Relaxed surfaces of Zr3Zn17 (Im-3)

Miller indices refer to the conventional cell with roughly a = 13.6 Å. A slab's termination, or an adsorbate's site, needn't be the most stable one. Unless it was free, the lattice is the bulk crystal's, which may come from another functional.

A (110) slab (136 Zn and 24 Zr atoms), relaxed in r2SCAN:
160
Lattice="11.7948 0 0 -3.9316 11.1202 0 0 0 34.2608" pbc="T T F"
Zn 0.683 1.091 7.663
Zn 7.126 10.113 7.684
Zn 7.515 5.628 7.771
Zn 9.896 1.305 7.939
Zn 3.77 0.123 8.288
Zn 2.689 2.351 8.415
Zn 9.054 7.66 8.353
Zn 6.433 7.842 8.365
Zn 7.324 1.287 8.708
Zn 9.101 3.72 8.686
Zr 0.014 8.377 8.668
Zn 6.53 3.597 8.938
Zn -2.328 10.058 9.005
Zr 4.826 10.014 9.333
Zr 0.027 3.238 9.357
Zn -1.221 5.84 9.409
Zn 1.979 10.314 9.443
Zn 1.279 5.889 9.665
Zn 2.77 7.929 9.665
Zn 11.47 0.269 10.057
Zr 4.86 1.753 10.278
Zn 9.442 1.654 10.366
Zn 2.703 3.89 10.39
Zr 7.829 5.979 10.377
Zn 5.12 7.302 10.442
Zn 5.051 4.76 10.551
Zn 7.263 8.883 10.6
Zn 1.909 1.397 10.719
Zn -1.949 8.192 10.891
Zn -0.5 10.254 10.875
Zn 7.483 0.61 11.404
Zn 9.751 3.871 11.383
Zn 0.761 7.819 11.377
Zn 7.048 3.355 11.484
Zn 0.672 4.53 11.881
Zn 3.792 8.995 11.878
Zn -0.238 2.058 12.009
Zn 5.869 10.615 11.992
Zn -1.497 6.137 12.193
Zr 3.054 6.181 12.219
Zn 1.577 10.49 12.195
Zn 4.081 3.461 12.619
Zn 5.946 6.087 12.631
Zr -3.045 10.505 12.554
Zn 8.075 7.658 12.749
Zn 3.379 0.932 12.766
Zn 5.944 1.622 13.225
Zn 8.318 4.976 13.236
Zn 8.665 2.211 13.257
Zn -0.772 8.92 13.268
Zn 0.406 6.466 13.729
Zn 1.906 8.58 13.733
Zn 10.707 0.774 14.118
Zn 1.263 1.769 14.105
Zn 2.023 4.241 14.088
Zn 4.549 7.808 14.075
Zn 6.631 9.364 14.145
Zr -0.864 3.792 14.234
Zn 6.324 3.865 14.175
Zr 4.011 10.667 14.237
Zn 4.357 5.261 14.773
Zn -1.922 6.372 14.984
Zn -2.826 8.825 14.951
Zn 1.207 10.808 14.968
Zn -1.427 10.856 14.979
Zn 2.389 6.651 15.244
Zr 3.864 2.294 15.29
Zr 6.988 6.715 15.288
Zn 6.643 1.689 15.793
Zn 9.252 1.796 15.791
Zn 8.484 4.292 15.795
Zr -0.074 8.39 16.055
Zn 1.11 3.081 16.261
Zn 0.168 5.529 16.339
Zn 5.317 9.038 16.271
Zn 2.701 9.117 16.335
Zn 5.844 4.211 16.6
Zn 3.717 0.005 17.142
Zn -1.231 3.496 17.118
Zn 3.158 4.478 17.121
Zn 4.705 6.642 17.14
Zn 9.094 7.624 17.143
Zn 4.146 11.115 17.118
Zn 2.02 6.909 17.661
Zn 5.163 2.003 17.926
Zn 7.696 5.591 17.922
Zn 2.546 2.082 17.99
Zn 6.753 8.04 17.999
Zr 7.937 2.73 18.206
Zn -0.621 6.828 18.466
Zn -1.389 9.324 18.47
Zn 1.22 9.431 18.468
Zr 0.876 4.405 18.973
Zn 5.474 4.469 19.017
Zr 3.999 8.826 18.971
Zn 6.656 0.313 19.292
Zn 9.29 0.264 19.282
Zn 10.689 2.295 19.31
Zn 9.786 4.748 19.277
Zn 3.506 5.86 19.488
Zr 3.853 0.454 20.024
Zr 8.728 7.328 20.027
Zn 1.232 1.757 20.116
Zn 1.539 7.255 20.086
Zn -2.843 10.347 20.143
Zn 3.314 3.312 20.186
Zn 5.841 6.88 20.173
Zn 6.6 9.352 20.156
Zn 5.957 2.54 20.528
Zn 7.457 4.654 20.532
Zn 8.636 2.2 20.993
Zn -0.455 6.144 21.025
Zn -0.802 8.909 21.004
Zn 1.919 9.498 21.036
Zn -0.211 3.462 21.512
Zn 4.484 10.188 21.495
Zn 1.917 5.033 21.63
Zn 3.782 7.659 21.642
Zr 10.908 0.615 21.706
Zr 4.809 4.939 22.041
Zn 6.286 0.63 22.065
Zn 9.36 4.983 22.068
Zn 1.995 0.506 22.269
Zn 8.102 9.062 22.251
Zn 4.071 2.125 22.383
Zn 7.192 6.59 22.38
Zn 0.815 7.765 22.777
Zn 7.102 3.302 22.884
Zn -1.888 7.249 22.878
Zn 0.38 10.51 22.857
Zn 8.363 0.866 23.386
Zn 9.812 2.928 23.37
Zn 5.955 9.724 23.541
Zn 0.601 2.237 23.661
Zn 2.813 6.36 23.71
Zn 2.744 3.818 23.819
Zr 0.034 5.141 23.884
Zn 5.16 7.231 23.871
Zn -1.579 9.466 23.895
Zr 3.003 9.367 23.983
Zn -3.607 10.852 24.204
Zn 5.094 3.191 24.596
Zn 6.585 5.231 24.596
Zn 5.884 0.806 24.818
Zr 3.038 1.107 24.928
Zn 9.085 5.281 24.851
Zr 7.837 7.883 24.904
Zn 10.191 1.063 25.255
Zn 1.333 7.524 25.323
Zr 7.849 2.743 25.592
Zn -1.238 7.4 25.575
Zn 0.539 9.834 25.553
Zn 5.175 8.769 25.845
Zn 1.43 3.279 25.895
Zn -1.191 3.46 25.908
Zn 4.093 10.997 25.972
Zn -2.033 9.815 26.322
Zn 0.348 5.492 26.49
Zn 0.737 1.008 26.577
Zn 7.18 10.029 26.597

A (110) slab (136 Zn and 24 Zr atoms), relaxed in r2SCAN with the first 96 atoms held:
160
Lattice="11.7948 0 0 -3.9316 11.1202 0 0 0 34.7764" pbc="T T F"
Zn 7.442 0.609 11.921
Zn 7.089 3.327 11.883
Zn 9.769 3.901 11.921
Zn 0.774 7.793 11.883
Zn 0.631 4.571 12.403
Zn 3.764 9.002 12.403
Zn -0.167 2.079 12.472
Zn 5.847 10.585 12.472
Zr 3.065 6.173 12.748
Zn -1.542 6.16 12.831
Zn 1.542 10.52 12.831
Zr -3.065 10.507 12.913
Zn 4.099 3.481 13.19
Zn 5.947 6.095 13.19
Zn 3.301 0.989 13.258
Zn 8.031 7.679 13.258
Zn 5.957 1.66 13.74
Zn 8.284 4.951 13.74
Zn 8.637 2.233 13.779
Zn -0.774 8.887 13.779
Zn 0.421 6.467 14.256
Zn 1.906 8.568 14.256
Zn 10.685 0.785 14.548
Zn 1.229 1.738 14.636
Zn 2.016 4.214 14.595
Zn 4.562 7.815 14.595
Zn 6.634 9.382 14.636
Zr -0.867 3.792 14.749
Zn 6.322 3.87 14.719
Zr 3.999 10.673 14.749
Zn 4.353 5.262 15.311
Zn -2.822 8.83 15.418
Zn -1.402 10.837 15.418
Zn -1.916 6.371 15.522
Zn 1.218 10.803 15.522
Zr 3.864 2.286 15.811
Zn 2.39 6.65 15.758
Zr 6.996 6.715 15.811
Zn 6.646 1.68 16.309
Zn 9.266 1.788 16.287
Zn 8.494 4.295 16.309
Zr -0.067 8.388 16.584
Zn 1.11 3.075 16.777
Zn 5.334 9.049 16.777
Zn 0.167 5.521 16.859
Zn 2.714 9.122 16.859
Zn 5.838 4.212 17.13
Zn 3.687 0 17.646
Zn 8.108 0 17.646
Zn -1.229 3.476 17.646
Zn 3.158 4.466 17.646
Zn 4.705 6.655 17.646
Zn -2.703 7.644 17.646
Zn 2.025 6.908 18.162
Zn 5.149 1.998 18.433
Zn 7.696 5.6 18.433
Zn 2.529 2.071 18.515
Zn 6.753 8.045 18.515
Zr 7.931 2.732 18.708
Zn -0.631 6.826 18.983
Zn -1.402 9.332 19.005
Zn 1.218 9.44 18.983
Zr 0.867 4.405 19.482
Zn 5.473 4.47 19.534
Zr 3.999 8.835 19.482
Zn 6.646 0.318 19.77
Zn 9.779 4.749 19.77
Zn 9.266 0.283 19.874
Zn 10.685 2.29 19.874
Zn 3.511 5.858 19.981
Zr 3.864 0.447 20.543
Zr 8.73 7.328 20.543
Zn 1.542 7.25 20.573
Zn 1.229 1.738 20.656
Zn 3.301 3.305 20.697
Zn 5.847 6.907 20.697
Zn 6.634 9.382 20.656
Zn -2.822 10.336 20.744
Zn 5.957 2.553 21.036
Zn 7.442 4.653 21.036
Zn 8.637 2.233 21.513
Zn -0.774 8.887 21.513
Zn -0.421 6.17 21.552
Zn 1.906 9.461 21.552
Zn -0.167 3.442 22.034
Zn 4.562 10.131 22.034
Zn 1.916 5.025 22.102
Zn 3.764 7.639 22.102
Zr 10.928 0.613 22.379
Zn 6.322 0.6 22.461
Zr 4.798 4.947 22.544
Zn 9.405 4.96 22.461
Zn 2.016 0.535 22.821
Zn 8.031 9.041 22.821
Zn 4.099 2.118 22.889
Zn 7.232 6.55 22.889
Zn -2.046 9.787 7.557
Zn 0.705 1.012 8.028
Zn 7.145 10.118 8.028
Zn 4.984 2.232 8.227
Zn 7.42 5.678 8.227
Zn 9.877 1.356 8.481
Zn 3.662 0.042 8.687
Zn 9.044 7.653 8.687
Zn 2.553 2.452 8.833
Zn 6.402 7.896 8.833
Zr -0.061 8.384 9.123
Zn 7.337 1.288 9.228
Zn 9.094 3.774 9.228
Zn 6.543 3.714 9.44
Zr 0.009 3.228 9.826
Zr 4.823 10.036 9.826
Zn -1.23 5.849 9.958
Zn -2.424 10.054 9.997
Zn 1.938 10.33 9.958
Zn 1.284 5.877 10.167
Zn 2.75 7.951 10.167
Zn 11.349 0.315 10.494
Zr 4.821 1.735 10.854
Zn 9.374 1.712 10.934
Zn 2.676 3.876 10.939
Zr 7.835 5.996 10.854
Zn 5.101 7.305 10.939
Zn 1.908 1.356 11.095
Zn 5.046 4.772 11.126
Zn 7.22 8.869 11.095
Zn -1.908 8.1 11.415
Zn -0.41 10.219 11.415
Zn 7.091 3.326 23.378
Zn -1.894 7.349 23.399
Zn 0.781 7.788 23.35
Zn 0.303 10.456 23.399
Zn 8.333 0.892 23.861
Zn 9.8 2.966 23.861
Zn 2.824 6.344 24.167
Zn 0.6 2.209 24.28
Zn 2.714 3.791 24.308
Zr 0.018 5.165 24.348
Zn 5.194 7.297 24.308
Zr 2.999 9.382 24.348
Zn 5.98 9.818 24.28
Zn -3.434 10.768 24.837
Zn 5.103 3.199 25.103
Zn 6.548 5.242 25.103
Zn 5.967 0.848 25.199
Zn 9.053 5.212 25.199
Zr 3.089 1.089 25.426
Zr 7.866 7.845 25.426
Zn 10.284 1.068 25.654
Zn 1.301 7.42 25.826
Zn -1.229 7.156 25.981
Zn -1.702 9.544 26.019
Zn 0.707 9.894 25.981
Zr 7.907 2.749 26.078
Zn -1.132 3.45 26.394
Zn 4.234 11.037 26.394
Zn 1.507 3.135 26.475
Zn 5.41 8.655 26.475
Zn 0.57 5.353 27.004
Zn 3.006 8.799 27.004

A (100) slab (136 Zn and 24 Zr atoms), relaxed in r2SCAN with the first 59 atoms held:
160
Lattice="13.6195 0 0 0 13.6195 0 0 0 27.3901" pbc="T T F"
Zn 2.205 4.096 11.48
Zn 11.414 4.096 11.48
Zn 2.205 9.523 11.48
Zn 11.414 9.523 11.48
Zn 0 0 11.74
Zn 4.794 0 11.794
Zn 8.825 0 11.794
Zn 6.81 3.658 11.851
Zn 6.81 9.961 11.851
Zn 2.67 0 13.08
Zn 10.949 0 13.08
Zn 6.81 1.34 13.08
Zn 1.286 2.015 13.08
Zn 12.333 2.015 13.08
Zr 4.214 2.712 13.08
Zr 9.406 2.712 13.08
Zn 0 4.139 13.08
Zn 3.658 5.58 13.08
Zn 9.961 5.58 13.08
Zn 1.34 6.81 13.08
Zn 12.279 6.81 13.08
Zn 3.658 8.039 13.08
Zn 9.961 8.039 13.08
Zn 0 9.48 13.08
Zr 4.214 10.907 13.08
Zr 9.406 10.907 13.08
Zn 1.286 11.604 13.08
Zn 12.333 11.604 13.08
Zn 6.81 12.279 13.08
Zn 6.81 3.658 14.31
Zn 6.81 9.961 14.31
Zn 0 0 14.421
Zn 4.794 0 14.367
Zn 8.825 0 14.367
Zn 2.205 4.096 14.681
Zn 11.414 4.096 14.681
Zn 2.205 9.523 14.681
Zn 11.414 9.523 14.681
Zn 0 5.524 15.096
Zn 0 8.096 15.096
Zn 4.681 4.681 15.209
Zn 8.938 4.681 15.209
Zn 4.681 8.938 15.209
Zn 8.938 8.938 15.209
Zn 2.714 1.601 15.286
Zn 10.906 1.601 15.286
Zn 2.714 12.019 15.286
Zn 10.906 12.019 15.286
Zr 2.712 6.81 15.676
Zr 10.907 6.81 15.676
Zn 6.81 0 15.751
Zn 5.209 2.205 15.794
Zn 8.411 2.205 15.794
Zr 0 2.596 15.793
Zr 0 11.024 15.793
Zn 5.209 11.414 15.794
Zn 8.411 11.414 15.794
Zn 5.58 6.81 16.232
Zn 8.039 6.81 16.232
Zn 0 3.089 7.698
Zn 0 10.53 7.698
Zn 2.271 6.81 7.77
Zn 6.81 6.81 7.848
Zn 11.349 6.81 7.77
Zn 4.569 2.815 7.987
Zn 9.05 2.815 7.987
Zn 4.569 10.804 7.987
Zn 9.05 10.804 7.987
Zn 6.81 1.431 8.204
Zn 6.81 12.188 8.204
Zn 2.253 2.039 8.328
Zn 11.367 2.039 8.328
Zn 4.331 5.332 8.316
Zn 9.288 5.332 8.316
Zn 4.331 8.287 8.316
Zn 9.288 8.287 8.316
Zn 2.253 11.58 8.328
Zn 11.367 11.58 8.328
Zr 4.188 0 8.79
Zr 9.431 0 8.79
Zn 0 6.81 8.762
Zn 1.789 4.523 8.928
Zn 11.831 4.523 8.928
Zn 1.789 9.096 8.928
Zn 11.831 9.096 8.928
Zr 6.81 4.205 9.051
Zr 6.81 9.415 9.051
Zn 1.262 0 9.39
Zn 12.357 0 9.39
Zn 5.583 6.81 10.183
Zn 8.036 6.81 10.183
Zn 6.81 0 10.291
Zr 0 2.589 10.298
Zr 0 11.031 10.298
Zn 5.277 2.143 10.44
Zn 8.342 2.143 10.44
Zr 2.727 6.81 10.413
Zr 10.893 6.81 10.413
Zn 5.277 11.477 10.44
Zn 8.342 11.477 10.44
Zn 2.737 1.581 10.868
Zn 10.883 1.581 10.868
Zn 4.626 4.622 10.912
Zn 8.994 4.622 10.912
Zn 4.626 8.997 10.912
Zn 8.994 8.997 10.912
Zn 2.737 12.039 10.868
Zn 10.883 12.039 10.868
Zn 0 5.53 10.98
Zn 0 8.09 10.98
Zn 1.252 0 16.785
Zn 12.367 0 16.785
Zr 6.81 4.327 17.165
Zn 1.55 4.613 17.199
Zn 12.07 4.613 17.199
Zn 0 6.81 17.225
Zn 1.55 9.006 17.199
Zn 12.07 9.006 17.199
Zr 6.81 9.293 17.165
Zr 4.162 0 17.289
Zr 9.457 0 17.289
Zn 4.07 5.227 17.668
Zn 9.549 5.227 17.668
Zn 4.07 8.392 17.668
Zn 9.549 8.392 17.668
Zn 6.81 1.366 17.81
Zn 2.148 2.161 17.792
Zn 11.472 2.161 17.792
Zn 2.148 11.458 17.792
Zn 11.472 11.458 17.792
Zn 6.81 12.253 17.81
Zn 4.64 2.736 18.321
Zn 8.98 2.736 18.321
Zn 4.64 10.883 18.321
Zn 8.98 10.883 18.321
Zn 2.071 6.81 18.731
Zn 11.549 6.81 18.731
Zn 6.81 6.81 18.774
Zn 0 3.035 18.909
Zn 0 10.584 18.909
Zn 0 5.435 19.588
Zn 0 8.184 19.588
Zr 2.67 4.156 19.834
Zr 10.95 4.156 19.834
Zr 2.67 9.464 19.834
Zr 10.95 9.464 19.834
Zn 5.563 0 19.888
Zn 8.056 0 19.888
Zn 3.217 1.288 19.936
Zn 10.402 1.288 19.936
Zn 5.506 4.695 19.862
Zn 8.114 4.695 19.862
Zn 5.506 8.925 19.862
Zn 8.114 8.925 19.862
Zn 3.217 12.331 19.936
Zn 10.402 12.331 19.936
Zn 6.81 2.463 20.089
Zn 4.183 6.81 20.12
Zn 9.437 6.81 20.12
Zn 6.81 11.157 20.089

A (211) slab (136 Zn and 24 Zr atoms), relaxed in r2SCAN with the first 56 atoms held:
160
Lattice="11.7948 0 0 0 19.2608 0 0 0 26.1202" pbc="T T F"
Zn 6.646 10.417 11.062
Zr 6.996 2.897 11.292
Zn 10.566 6.62 11.322
Zn 2.529 8.271 11.272
Zn 10.566 12.641 11.322
Zn 2.39 2.927 11.37
Zn 5.838 5.725 11.401
Zn 5.149 8.293 11.38
Zn 1.906 0.516 11.712
Zn 9.879 3.051 11.714
Zn 4.562 1.337 11.795
Zr 8.73 17.425 11.905
Zn 11.021 0 11.966
Zn 1.542 17.373 11.97
Zn 8.494 5.243 12.071
Zn 3.511 15.871 12.153
Zn 5.847 17.137 12.249
Zn 1.11 6.533 12.275
Zr 0.867 14.363 12.447
Zn 4.353 3.906 12.451
Zn 5.473 14.446 12.46
Zn 9.779 14.805 12.525
Zr 7.931 12.528 12.613
Zn 5.149 11.754 12.742
Zn 0.421 2.335 12.762
Zn 2.529 11.859 12.777
Zn 8.031 0.787 13.021
Zn 3.687 9.63 13.06
Zn 8.108 9.63 13.06
Zn 3.764 18.474 13.1
Zn 9.266 7.402 13.343
Zn 6.646 7.507 13.378
Zn 11.374 16.926 13.358
Zr 3.864 6.733 13.507
Zn 2.016 4.456 13.595
Zn 6.322 4.815 13.66
Zr 10.928 4.898 13.673
Zn 7.442 15.355 13.67
Zn 10.685 12.728 13.845
Zn 5.947 2.124 13.871
Zn 8.284 3.39 13.967
Zn 3.301 14.018 14.05
Zn 0.774 0 14.155
Zr 3.065 1.836 14.215
Zn 10.253 1.888 14.15
Zn 7.232 17.924 14.326
Zn 1.916 16.21 14.407
Zn 9.889 18.745 14.408
Zn 6.646 10.967 14.741
Zn 5.957 13.536 14.72
Zn 1.229 6.62 14.798
Zn 9.266 10.99 14.849
Zn 1.229 12.641 14.798
Zn 9.405 16.334 14.75
Zr 4.798 16.364 14.828
Zn 5.149 8.844 15.058
Zn 4.418 15.087 6.936
Zn 2.096 14.462 7.747
Zn 2.747 16.987 7.815
Zn 5.281 17.153 7.854
Zn 7.828 7.581 8.051
Zn 10.439 8.715 8.064
Zr 6.893 14.587 8.245
Zr 11.735 16.339 8.159
Zn 3.309 5.803 8.337
Zn 6.187 11.551 8.404
Zn 8.334 10.066 8.51
Zn 1.972 12.032 8.523
Zn 4.267 13.098 8.452
Zn 6.766 3.092 8.585
Zn 11.253 4.35 8.575
Zn 3.468 8.229 8.731
Zn 9.803 14.253 8.725
Zn 9.909 6.387 8.802
Zr 10.853 11.405 8.841
Zn 5.885 9.117 8.919
Zn 1.894 3.891 9.011
Zn 5.59 6.564 8.961
Zn 8.981 16.557 8.971
Zn 2.735 1.412 9.137
Zn 9.24 3.08 9.195
Zn 1.349 9.632 9.176
Zn 5.211 1.296 9.267
Zr 0.84 6.8 9.312
Zn 1.219 18.533 9.328
Zn 10.508 18.445 9.545
Zn 4.574 3.901 9.562
Zn 7.767 5.205 9.574
Zn 8.308 12.5 9.626
Zn 0.331 13.898 9.553
Zr 11.772 1.839 9.817
Zn 6.712 17.035 9.825
Zn 4.71 15.366 9.895
Zn 2.017 15.801 10.064
Zr 3.913 18.211 10.136
Zr 3.858 10.67 10.237
Zn 8.993 0.888 10.527
Zn 5.85 12.962 10.521
Zn 11.106 8.963 10.578
Zr 8.027 7.797 10.739
Zn 3.122 13.455 10.845
Zn 11.12 16.201 10.818
Zn 3.073 5.623 10.929
Zn 1 11.613 10.921
Zn 7.715 14.882 10.921
Zn 6.616 0.004 10.972
Zn 9.242 10.5 11
Zn 0.23 4.452 11.061
Zn 2.553 8.761 15.12
Zn 11.565 14.809 15.059
Zn 5.179 19.257 15.149
Zn 4.08 4.379 15.199
Zn 10.795 7.648 15.199
Zn 8.722 13.638 15.191
Zn 0.674 3.06 15.303
Zn 8.673 5.806 15.275
Zr 3.768 11.464 15.381
Zn 0.688 10.298 15.543
Zn 5.945 6.299 15.6
Zn 2.802 18.372 15.593
Zr 7.937 8.591 15.883
Zr 7.882 1.05 15.985
Zn 9.777 3.46 16.056
Zn 7.085 3.895 16.225
Zn 5.083 2.226 16.295
Zr 0.022 17.422 16.303
Zn 3.487 6.761 16.494
Zn 4.028 14.056 16.546
Zn 1.287 0.816 16.575
Zn 11.464 5.363 16.567
Zn 7.221 15.36 16.558
Zn 10.576 0.728 16.792
Zr 10.955 12.461 16.809
Zn 10.445 9.629 16.944
Zn 2.555 16.181 16.925
Zn 6.584 17.965 16.853
Zn 9.06 17.849 16.983
Zn 2.814 2.704 17.149
Zn 9.901 15.37 17.109
Zn 5.909 10.144 17.201
Zn 6.205 12.697 17.16
Zr 0.942 7.855 17.28
Zn 1.886 12.874 17.318
Zn 1.992 5.008 17.395
Zn 8.327 11.032 17.389
Zn 0.541 14.911 17.545
Zn 5.029 16.169 17.536
Zn 9.823 7.228 17.597
Zn 3.461 9.195 17.61
Zn 7.528 6.163 17.668
Zn 5.608 7.709 17.716
Zn 8.486 13.458 17.783
Zr 4.901 4.674 17.875
Zr 0.059 2.922 17.961
Zn 1.356 10.546 18.056
Zn 3.967 11.68 18.069
Zn 6.514 2.108 18.266
Zn 9.048 2.274 18.305
Zn 9.698 4.798 18.373
Zn 7.377 4.174 19.184
